Relaxed structures: BaFeO6I

Films of BaFeO6I with (11-20) faces were cut to different thicknesses. Each has the bulk's composition, and bare surfaces. Indices refer to the conventional cell of the ordered crystal (P312). The in-plane lattice was held at the bulk's, and all atoms relaxed.

BaFeO6I (P312), spin-polarized, not the ground state, relaxed in PBEsol:
{"group": "P312", "cell": {"a": 5.239, "c": 5.692}, "sites": [["Ba", "1a", 0, 0, 0], ["Fe", "1d", "1/3", "2/3", 0.5], ["I", "1f", "2/3", "1/3", 0.5], ["O", "6l", 0.3928, 0.0175, 0.6916]]}

BaFeO6I (P312), spin-polarized, not the ground state, relaxed in r2SCAN+rVV10:
{"group": "P312", "cell": {"a": 5.224, "c": 5.708}, "sites": [["Ba", "1a", 0, 0, 0], ["Fe", "1d", "1/3", "2/3", 0.5], ["I", "1f", "2/3", "1/3", 0.5], ["O", "6l", 0.3942, 0.0194, 0.69]]}

BaFeO6I (P312), spin-polarized, not the ground state, relaxed in HSE06:
{"group": "P312", "cell": {"a": 5.228, "c": 5.746}, "sites": [["Ba", "1a", 0, 0, 0], ["Fe", "1d", "1/3", "2/3", 0.5], ["I", "1f", "2/3", "1/3", 0.5], ["O", "6l", 0.395, 0.0213, 0.687]]}

The (11-20) surface of BaFeO6I (P312), 5.2 Å film, spin-polarized, not the ground state, relaxed in r2SCAN:
18
Lattice="5.7506 0 0 0 9.0719 0 0 0 17.7691" pbc="T T F"
O 4.069 2.497 6.718
O 4.407 6.366 6.932
O 4.397 9.065 7.334
I 3.16 7.597 7.42
Fe 3.38 1.497 7.844
O 2.05 0.298 7.987
Ba 5.526 4.264 8.034
O 2.198 2.883 8.507
O 1.482 6.357 8.475
O 4.269 1.821 9.295
O 3.553 7.419 9.262
Ba 0.225 8.8 9.736
O 3.701 4.834 9.782
Fe 2.371 6.033 9.925
I 2.59 3.061 10.35
O 1.354 4.529 10.435
O 1.343 1.83 10.837
O 1.682 7.033 11.051

The (11-20) surface of BaFeO6I (P312), 5.2 Å film, spin-polarized, not the ground state, relaxed in PBEsol (doubtful):
18
Lattice="5.6924 0 0 0 9.0743 0 0 0 17.7691" pbc="T T F"
O 3.907 2.416 6.728
O 4.446 6.334 6.931
I 3.2 7.615 7.339
O 4.447 0.003 7.459
O 2.05 0.396 7.892
Fe 3.335 1.527 7.935
Ba 5.455 4.28 8.088
O 1.57 6.307 8.331
O 2.179 2.881 8.532
O 3.514 7.418 9.237
O 4.122 1.77 9.439
Ba 0.237 8.817 9.681
Fe 2.357 6.064 9.834
O 3.643 4.934 9.878
O 1.246 4.541 10.31
I 2.492 3.077 10.431
O 1.246 1.797 10.838
O 1.785 6.953 11.041

The (11-20) surface of BaFeO6I (P312), 5.2 Å film, spin-polarized, not the ground state, relaxed in r2SCAN+rVV10:
18
Lattice="5.7083 0 0 0 9.048 0 0 0 17.7691" pbc="T T F"
O 4.052 2.484 6.704
O 4.363 6.335 6.954
O 4.366 9.035 7.338
I 3.118 7.574 7.427
Fe 3.357 1.494 7.834
O 2.017 0.312 7.98
Ba 5.496 4.241 8.031
O 2.197 2.895 8.495
O 1.462 6.346 8.479
O 4.246 1.822 9.29
O 3.512 7.419 9.274
Ba 0.213 8.765 9.738
O 3.692 4.836 9.79
Fe 2.351 6.018 9.935
I 2.59 3.05 10.342
O 1.342 4.511 10.431
O 1.346 1.811 10.815
O 1.656 7.008 11.065

The (11-20) surface of BaFeO6I (P312), 7.9 Å film, spin-polarized, not the ground state, relaxed in r2SCAN:
27
Lattice="5.7506 0 0 0 9.0719 0 0 0 20.3887" pbc="T T F"
O 4.061 2.491 6.716
O 4.332 6.323 6.937
O 4.342 9.039 7.359
I 3.096 7.546 7.529
Ba 5.668 4.296 7.682
Fe 3.275 1.437 7.752
O 2.087 0.146 8.334
O 2.099 2.937 8.499
O 1.917 6.227 8.657
O 3.916 7.318 9.325
O 4.188 1.997 9.498
O 3.989 4.612 9.724
I 2.875 3.123 10.194
Fe 2.875 6.114 10.194
Ba 0 9.033 10.194
O 1.762 4.612 10.665
O 1.562 1.997 10.891
O 1.835 7.318 11.064
O 3.834 6.227 11.731
O 3.651 2.937 11.89
O 3.663 0.146 12.054
Fe 2.476 1.437 12.636
Ba 0.083 4.296 12.707
I 2.654 7.546 12.86
O 1.408 9.039 13.029
O 1.418 6.323 13.451
O 1.689 2.491 13.672

The (11-20) surface of BaFeO6I (P312), 7.9 Å film, spin-polarized, not the ground state, relaxed in PBEsol:
27
Lattice="5.6924 0 0 0 9.0743 0 0 0 20.3887" pbc="T T F"
O 3.904 2.532 6.732
O 4.358 6.336 6.903
O 4.305 0.03 7.401
I 3.106 7.513 7.577
Ba 5.589 4.277 7.654
Fe 3.224 1.432 7.808
O 1.99 0.204 8.243
O 1.989 2.857 8.525
O 1.92 6.165 8.624
O 3.874 7.38 9.335
O 4.154 1.974 9.396
O 3.971 4.647 9.702
I 2.846 3.135 10.194
Fe 2.846 6.044 10.194
Ba 0 9.02 10.194
O 1.722 4.647 10.686
O 1.538 1.974 10.993
O 1.818 7.38 11.053
O 3.773 6.165 11.764
O 3.704 2.857 11.864
O 3.702 0.204 12.146
Fe 2.469 1.432 12.581
Ba 0.103 4.277 12.735
I 2.586 7.513 12.811
O 1.387 0.03 12.988
O 1.335 6.336 13.485
O 1.788 2.532 13.656

The (11-20) surface of BaFeO6I (P312), 7.9 Å film, spin-polarized, not the ground state, relaxed in r2SCAN+rVV10:
27
Lattice="5.7083 0 0 0 9.048 0 0 0 20.3887" pbc="T T F"
O 4.041 2.485 6.718
O 4.295 6.3 6.941
O 4.319 9.013 7.362
I 3.062 7.527 7.529
Ba 5.635 4.29 7.695
Fe 3.258 1.435 7.758
O 2.072 0.145 8.353
O 2.086 2.929 8.497
O 1.888 6.216 8.659
O 3.892 7.295 9.323
O 4.172 1.994 9.501
O 3.97 4.602 9.731
I 2.854 3.115 10.194
Fe 2.854 6.099 10.194
Ba 0 9 10.194
O 1.738 4.602 10.657
O 1.536 1.994 10.888
O 1.817 7.295 11.066
O 3.82 6.216 11.729
O 3.622 2.929 11.892
O 3.636 0.145 12.036
Fe 2.451 1.435 12.631
Ba 0.073 4.29 12.694
I 2.646 7.527 12.86
O 1.389 9.013 13.027
O 1.413 6.3 13.448
O 1.667 2.485 13.671

The (11-20) surface of BaFeO6I (P312), 7.9 Å film, spin-polarized, not the ground state, relaxed in HSE06:
27
Lattice="5.746 0 0 0 9.0557 0 0 0 20.3887" pbc="T T F"
O 4.025 2.476 6.721
O 4.305 6.309 6.939
O 4.308 9.008 7.344
I 3.081 7.532 7.534
Ba 5.643 4.309 7.655
Fe 3.251 1.435 7.755
O 2.078 0.136 8.326
O 2.077 2.939 8.52
O 1.914 6.225 8.671
O 3.895 7.312 9.312
O 4.16 1.987 9.489
O 3.97 4.598 9.708
I 2.873 3.119 10.194
Fe 2.873 6.103 10.194
Ba 0 9.026 10.194
O 1.776 4.598 10.681
O 1.586 1.987 10.899
O 1.851 7.312 11.076
O 3.832 6.225 11.717
O 3.669 2.939 11.869
O 3.668 0.136 12.063
Fe 2.495 1.435 12.633
Ba 0.103 4.309 12.733
I 2.665 7.532 12.855
O 1.438 9.008 13.045
O 1.441 6.309 13.45
O 1.721 2.476 13.667
